Relaxed surfaces of AlNaC2N4 (Pnnm)

Miller indices refer to the conventional cell with roughly a = 9.1 Å, b = 6.2 Å, c = 3.2 Å. A slab's termination, or an adsorbate's site, needn't be the most stable one. Unless it was free, the lattice is the bulk crystal's, which may come from another functional.

A (011) slab (8 Al, 16 C, 32 N and 8 Na atoms), relaxed in r2SCAN:
64
Lattice="6.8078 0 0 0 9.1537 0 0 0 25.241" pbc="T T F"
N 2.354 5.32 7.391
N 5.758 8.411 7.391
C 2.031 6.496 7.544
C 5.435 7.234 7.544
N 5.145 6.068 7.721
N 1.741 7.662 7.721
Na 3.603 0.076 8.107
Na 0.199 4.501 8.107
Al 3.843 4.961 8.434
Al 0.439 8.769 8.434
N 1.425 1.126 8.694
N 4.829 3.451 8.694
C 1.53 2.232 9.229
C 4.934 2.345 9.229
N 5.092 1.248 9.702
N 1.688 3.329 9.702
N 3.392 5.608 10.188
N 6.796 8.123 10.188
C 3.67 6.823 10.334
C 0.267 6.908 10.334
N 0.54 5.747 10.434
N 3.944 7.983 10.434
Na 2.001 0.069 11.171
Al 5.34 0.055 11.216
Al 1.936 4.522 11.216
Na 5.405 4.507 11.171
N 0.015 1.179 11.956
N 3.419 3.398 11.956
C 3.648 2.231 12.15
C 0.244 2.346 12.15
N 3.913 1.035 12.337
N 0.509 3.542 12.337
N 1.947 5.611 12.904
N 5.351 8.119 12.904
C 2.213 6.808 13.091
C 5.617 6.923 13.091
N 5.846 5.756 13.285
N 2.442 7.975 13.285
Al 0.521 4.632 14.025
Al 3.925 9.099 14.025
Na 3.86 4.646 14.07
Na 0.456 9.084 14.07
N 5.32 1.17 14.807
N 1.917 3.407 14.807
C 2.19 2.246 14.907
C 5.594 2.331 14.907
N 2.469 1.031 15.053
N 5.873 3.546 15.053
N 0.768 5.825 15.539
N 4.172 7.906 15.539
C 4.331 6.809 16.012
C 0.927 6.922 16.012
N 4.436 5.703 16.547
N 1.032 8.028 16.547
Al 2.018 0.384 16.807
Al 5.422 4.192 16.807
Na 2.258 4.653 17.134
Na 5.662 9.078 17.134
N 0.716 1.492 17.52
N 4.12 3.085 17.52
C 3.83 1.919 17.697
C 0.426 2.658 17.697
N 3.507 0.743 17.85
N 0.103 3.834 17.85

A (001) slab (8 Al, 16 C, 32 N and 8 Na atoms), relaxed in r2SCAN:
64
Lattice="6.0392 0 0 0 9.1537 0 0 0 25.8178" pbc="T T F"
N 4.264 3.48 7.077
N 1.775 5.673 7.077
Na 3.02 0 7.177
C 4.687 2.348 7.353
C 1.353 6.805 7.353
N 5.105 1.234 7.58
N 0.934 7.92 7.58
Al 3.02 4.577 7.818
Na 0 4.577 8.681
Al 0 0 8.818
N 1.624 1.166 8.814
N 4.415 7.988 8.814
C 1.887 2.321 8.986
C 4.152 6.832 8.986
N 2.159 3.526 9.142
N 3.88 5.628 9.142
Na 3.02 0 10.45
N 5.268 1.033 10.502
C 4.926 2.225 10.52
N 4.621 3.392 10.532
N 1.418 5.762 10.532
C 1.113 6.929 10.52
N 0.771 8.12 10.502
Al 3.02 4.577 10.713
Al 0 0 12.024
N 1.632 1.179 12.064
C 1.92 2.342 12.145
Na 0 4.577 12.107
C 4.119 6.812 12.145
N 4.407 7.975 12.064
N 2.236 3.543 12.215
N 3.803 5.611 12.215
N 5.256 1.034 13.602
N 0.783 8.12 13.602
Na 3.02 0 13.711
C 4.94 2.235 13.673
C 1.1 6.919 13.673
N 4.652 3.398 13.754
Al 3.02 4.577 13.794
N 1.387 5.756 13.754
Al 0 0 15.105
N 1.601 1.185 15.286
C 1.907 2.352 15.298
N 2.248 3.543 15.316
N 3.791 5.61 15.316
C 4.132 6.801 15.298
N 4.438 7.969 15.286
Na 0 4.577 15.367
N 5.179 1.051 16.676
N 0.86 8.103 16.676
C 4.907 2.256 16.832
C 1.132 6.898 16.832
N 4.644 3.411 17.003
Al 3.02 4.577 17
N 1.395 5.743 17.003
Na 3.02 0 17.136
Al 0 0 17.999
N 2.086 3.343 18.237
N 3.953 5.811 18.237
C 1.667 2.228 18.465
C 4.372 6.925 18.465
Na 0 4.577 18.641
N 1.244 1.096 18.741
N 4.795 8.057 18.741

A (101) slab (8 Al, 16 C, 32 N and 8 Na atoms), relaxed in r2SCAN:
64
Lattice="6.0392 0 0 0 9.678 0 0 0 26.708" pbc="T T F"
Na 3.341 0.933 7.147
N 5.122 9.098 7.782
N 3.736 4.109 7.873
C 4.56 8.03 8.046
C 4.463 3.16 8.088
N 5.17 2.184 8.246
N 3.941 7.034 8.285
Al 5.94 0.621 8.888
N 1.724 1.036 8.876
Al 3.135 5.5 8.865
N 1.346 5.915 8.969
C 1.936 2.028 9.612
C 1.077 6.938 9.601
Na 0.035 4.258 10.096
N 0.828 7.961 10.204
Na 2.987 9.046 10.213
N 2.113 2.989 10.306
N 5.276 0.486 10.683
N 3.784 5.294 10.679
C 4.926 1.611 11.117
C 4.127 6.418 11.121
N 4.622 2.705 11.489
N 4.423 7.515 11.497
Al 0.044 8.626 11.847
Al 2.97 3.787 11.874
N 1.661 0.104 12.175
N 1.368 4.939 12.17
C 1.942 1.178 12.648
C 1.085 6.018 12.626
N 2.25 2.29 13.106
N 0.771 7.134 13.073
Na 0.001 3.315 13.341
Na 3.021 8.141 13.367
N 3.791 4.323 13.635
N 5.27 9.166 13.602
C 4.961 0.601 14.06
C 4.104 5.439 14.082
N 4.681 1.674 14.532
N 4.388 6.518 14.538
Al 5.989 7.67 14.834
Al 3.063 2.83 14.861
N 1.404 3.942 15.211
N 1.602 8.752 15.219
C 1.906 0.167 15.591
C 1.108 5.039 15.587
N 2.257 1.292 16.025
N 0.764 6.162 16.029
N 5.132 8.468 16.402
Na 6.007 2.411 16.495
N 3.848 3.496 16.504
Na 3.055 7.198 16.611
C 4.096 4.519 17.107
C 4.955 9.428 17.096
N 4.366 5.541 17.739
N 4.744 0.742 17.832
Al 2.92 1.158 17.82
Al 0.116 5.957 17.843
N 0.921 4.422 18.423
N 2.151 9.273 18.462
C 1.443 8.296 18.62
C 1.541 3.427 18.661
N 0.716 7.347 18.835
N 2.102 2.359 18.926
Na 0.321 0.846 19.561
